Relaxed structures: Pnma GeSe(100) on Fm-3m HfO2(110)

4 cells of GeSe(100) on 4 of HfO2(110), with [011] along [1-1-2]; the film is strained by +4.2% and −0.5% in the plane and −0.9% along its normal. The learned potential PET-MAD placed the film on the substrate, for up to three pairs of terminations. DFT then relaxed up to 6 Å on each side of the interface, with the rest of the substrate held and the rest of the film rigid, and the same atoms of each slab alone.

The interface (40 Ge, 44 Hf, 88 O and 40 Se atoms), relaxed in r2SCAN+rVV10:
212
Lattice="3.5624 5.0379 0 -10.6871 5.0379 0 0 0 60.48" pbc="T T F"
O -1.781 1.212 7.73
O -5.343 3.824 7.727
O -1.781 3.824 7.727
O 1.782 3.824 7.727
O -8.905 6.25 7.73
O -5.343 6.25 7.73
O -1.781 6.25 7.73
O -5.343 8.862 7.727
Hf -7.124 5.034 7.985
Hf -3.561 5.034 7.985
Hf 0.001 5.034 7.985
Hf -7.124 10.072 7.985
Hf -1.779 2.517 9.382
Hf -8.904 7.554 9.382
Hf -5.342 7.554 9.382
Hf -1.779 7.554 9.382
O 0.001 1.262 9.554
O -7.123 3.763 9.553
O -3.56 3.763 9.553
O 0.002 3.763 9.553
O -7.124 6.3 9.554
O -3.561 6.3 9.554
O 0.001 6.3 9.554
O -7.123 8.801 9.553
O -1.78 1.262 11.334
O -5.343 3.783 11.334
O -1.781 3.783 11.334
O 1.782 3.783 11.334
O -8.905 6.3 11.334
O -5.343 6.3 11.334
O -1.78 6.3 11.334
O -5.343 8.821 11.334
Hf -0.001 0 11.406
Hf -7.125 5.038 11.406
Hf -3.563 5.038 11.406
Hf -0.001 5.038 11.406
O 0 1.26 13.12
Hf -5.343 2.519 13.12
Hf -1.781 2.519 13.12
Hf 1.781 2.519 13.12
O -7.125 3.778 13.12
O -3.562 3.779 13.12
O 0 3.778 13.12
O -7.125 6.297 13.12
O -3.562 6.297 13.12
O 0 6.297 13.12
Hf -5.344 7.557 13.12
O -7.125 8.816 13.12
Hf 0 0 14.901
O -1.781 1.259 14.901
O -5.344 3.779 14.901
O -1.781 3.779 14.901
O 1.781 3.778 14.901
Hf -7.125 5.038 14.901
Hf -3.562 5.038 14.901
Hf 0 5.038 14.901
O -8.906 6.297 14.901
O -5.344 6.297 14.901
O -1.781 6.297 14.901
O -5.344 8.816 14.901
O 0 1.26 16.682
Hf -5.344 2.519 16.682
Hf -1.781 2.519 16.682
Hf 1.781 2.519 16.682
O -7.125 3.778 16.682
O -3.562 3.779 16.682
O 0 3.778 16.682
O -7.125 6.297 16.682
O -3.562 6.297 16.682
O 0 6.297 16.682
Hf -5.344 7.557 16.682
O -7.125 8.816 16.682
Hf 0 0 18.463
O -1.781 1.259 18.463
O -5.344 3.779 18.463
O -1.781 3.779 18.463
O 1.781 3.778 18.463
Hf -7.125 5.038 18.463
Hf -3.562 5.038 18.463
Hf 0 5.038 18.463
O -8.906 6.297 18.463
O -5.344 6.297 18.463
O -1.781 6.297 18.463
O -5.344 8.816 18.463
O 0 1.26 20.244
Hf -5.343 2.519 20.244
Hf -1.781 2.519 20.244
Hf 1.781 2.519 20.244
O -7.125 3.778 20.244
O -3.562 3.779 20.244
O 0 3.778 20.244
O -7.125 6.297 20.244
O -3.562 6.297 20.244
O 0 6.297 20.244
Hf -5.344 7.557 20.244
O -7.125 8.816 20.244
Hf -0.011 0.043 21.979
O -1.76 1.454 22.04
O -1.776 3.989 21.976
O 1.796 3.971 22.024
Hf -7.132 5.071 21.982
Hf -3.545 5.059 22.008
Hf 0.001 5.059 21.985
O -5.342 6.5 22.039
O -5.362 3.985 22.065
O -8.895 6.479 22.052
O -1.821 6.503 22.08
O -5.342 8.988 22.057
O -0.009 1.113 23.816
O -3.515 3.611 23.804
O -0.005 3.611 23.789
O -7.062 6.129 23.816
O 0.023 6.154 23.793
O -7.19 3.604 23.926
O -3.654 6.137 23.878
Hf -5.372 7.495 23.877
O -7.099 8.676 23.874
Hf -1.778 2.428 23.979
Hf -8.897 7.501 23.972
Hf -1.762 7.546 23.985
Hf -0.008 4.941 25.419
Hf -3.43 4.943 25.488
Hf -7.146 4.954 25.504
Hf 3.488 5.014 25.473
O -8.886 6.201 25.54
O -1.773 1.204 25.627
O -1.76 3.801 25.613
O 1.76 3.8 25.594
O -5.287 3.935 25.556
O -1.738 6.286 25.58
O -5.5 6.383 25.778
O -5.404 8.805 25.858
Ge -5.53 7.476 27.337
Se -7.451 4.767 28.332
Se -3.503 5.502 28.268
Ge -9.635 5.99 28.287
Ge -4.574 3.18 28.354
Ge 0.214 4.742 28.377
Se -2.278 1.939 28.637
Se 2.163 3.209 28.626
Se 0.458 0.683 30.72
Se -0.613 4.493 30.672
Se -5.094 3.127 30.798
Ge -2.818 5.922 30.764
Se -5.734 7.056 30.807
Ge -6.986 4.904 30.938
Ge -1.653 2.135 31.056
Ge -7.778 8.419 31.149
Ge -3.257 3.758 33.686
Ge 1.196 5.017 33.686
Ge -8.6 6.277 33.686
Ge -4.147 7.536 33.686
Se 0.013 2.707 33.962
Se -5.33 5.226 33.962
Se -0.877 6.486 33.962
Se -6.221 9.005 33.962
Se -2.657 3.965 36.16
Se 1.796 5.225 36.16
Se -8 6.484 36.16
Se -3.548 7.744 36.16
Ge -0.584 2.495 36.439
Ge -5.928 5.014 36.439
Ge -1.475 6.274 36.439
Ge -6.818 8.793 36.439
Ge -4.406 3.434 39.09
Ge 0.046 4.694 39.09
Ge -9.75 5.953 39.09
Ge -5.297 7.213 39.09
Se -2.334 1.966 39.365
Se 2.119 3.225 39.365
Se -7.678 4.485 39.365
Se -3.225 5.744 39.365
Se 0.336 0.704 41.564
Se -5.007 3.223 41.564
Se -0.554 4.483 41.564
Se -5.898 7.002 41.564
Ge -1.736 2.173 41.841
Ge -7.079 4.691 41.841
Ge -2.626 5.951 41.841
Ge -7.97 8.47 41.841
Ge -3.257 3.758 44.496
Ge 1.196 5.017 44.496
Ge -8.6 6.277 44.496
Ge -4.147 7.536 44.496
Se 0.013 2.707 44.772
Se -5.33 5.226 44.772
Se -0.877 6.486 44.772
Se -6.221 9.005 44.772
Se -2.657 3.965 46.97
Se 1.796 5.225 46.97
Se -8 6.484 46.97
Se -3.548 7.744 46.97
Ge -0.584 2.495 47.248
Ge -5.928 5.014 47.248
Ge -1.475 6.274 47.248
Ge -6.818 8.793 47.248
Ge -4.39 3.37 50.014
Ge 0.063 4.63 50.014
Ge -9.733 5.889 50.014
Ge -5.28 7.149 50.014
Se -2.305 1.898 50.245
Se 2.148 3.157 50.245
Se -7.648 4.417 50.245
Se -3.195 5.676 50.245
Se 0.357 0.631 52.469
Se -4.986 3.15 52.469
Se -0.533 4.409 52.469
Se -5.877 6.928 52.469
Ge -1.736 2.112 52.694
Ge -7.079 4.631 52.694
Ge -2.626 5.891 52.694
Ge -7.97 8.41 52.694

The strained slab of Pnma GeSe(100) alone (40 Ge and 40 Se atoms), relaxed in r2SCAN+rVV10:
80
Lattice="3.5624 5.0379 0 -10.6871 5.0379 0 0 0 38.4" pbc="T T F"
Ge -4.441 3.357 7.003
Ge 0.011 4.617 7.003
Ge -9.785 5.875 7.002
Ge -5.334 7.136 7.003
Se -2.352 1.872 7.21
Se 2.1 3.131 7.211
Se -7.696 4.391 7.21
Se -3.244 5.651 7.213
Se 0.328 0.62 9.452
Se -5.014 3.139 9.453
Se -0.562 4.4 9.453
Se -5.906 6.917 9.453
Ge -1.758 2.098 9.68
Ge -7.101 4.615 9.68
Ge -2.649 5.876 9.682
Ge -7.993 8.394 9.68
Ge -3.288 3.75 12.421
Ge 1.165 5.009 12.421
Ge -8.631 6.269 12.421
Ge -4.179 7.528 12.421
Se -0.018 2.7 12.697
Se -5.361 5.219 12.697
Se -0.909 6.478 12.697
Se -6.252 8.997 12.697
Se -2.688 3.957 14.895
Se 1.765 5.217 14.895
Se -8.032 6.476 14.895
Se -3.579 7.736 14.895
Ge -0.615 2.487 15.174
Ge -5.959 5.006 15.174
Ge -1.506 6.266 15.174
Ge -6.849 8.785 15.174
Ge -4.438 3.426 17.825
Ge 0.015 4.686 17.825
Ge -9.781 5.945 17.825
Ge -5.328 7.205 17.825
Se -2.365 1.958 18.1
Se 2.088 3.217 18.1
Se -7.709 4.477 18.1
Se -3.256 5.736 18.1
Se 0.305 0.696 20.299
Se -5.039 3.215 20.299
Se -0.586 4.475 20.299
Se -5.929 6.994 20.299
Ge -1.767 2.165 20.576
Ge -7.111 4.684 20.576
Ge -2.658 5.943 20.576
Ge -8.001 8.462 20.576
Ge -3.288 3.75 23.231
Ge 1.165 5.009 23.231
Ge -8.631 6.269 23.231
Ge -4.179 7.528 23.231
Se -0.018 2.7 23.507
Se -5.361 5.219 23.507
Se -0.909 6.478 23.507
Se -6.252 8.997 23.507
Se -2.688 3.957 25.705
Se 1.765 5.217 25.705
Se -8.032 6.476 25.705
Se -3.579 7.736 25.705
Ge -0.615 2.487 25.983
Ge -5.959 5.006 25.983
Ge -1.506 6.266 25.983
Ge -6.849 8.785 25.983
Ge -4.421 3.362 28.749
Ge 0.032 4.622 28.749
Ge -9.765 5.881 28.749
Ge -5.312 7.141 28.749
Se -2.336 1.89 28.98
Se 2.117 3.149 28.98
Se -7.679 4.409 28.98
Se -3.227 5.668 28.98
Se 0.326 0.623 31.204
Se -5.018 3.142 31.204
Se -0.565 4.402 31.204
Se -5.908 6.921 31.204
Ge -1.767 2.104 31.429
Ge -7.11 4.623 31.429
Ge -2.658 5.883 31.429
Ge -8.001 8.402 31.429
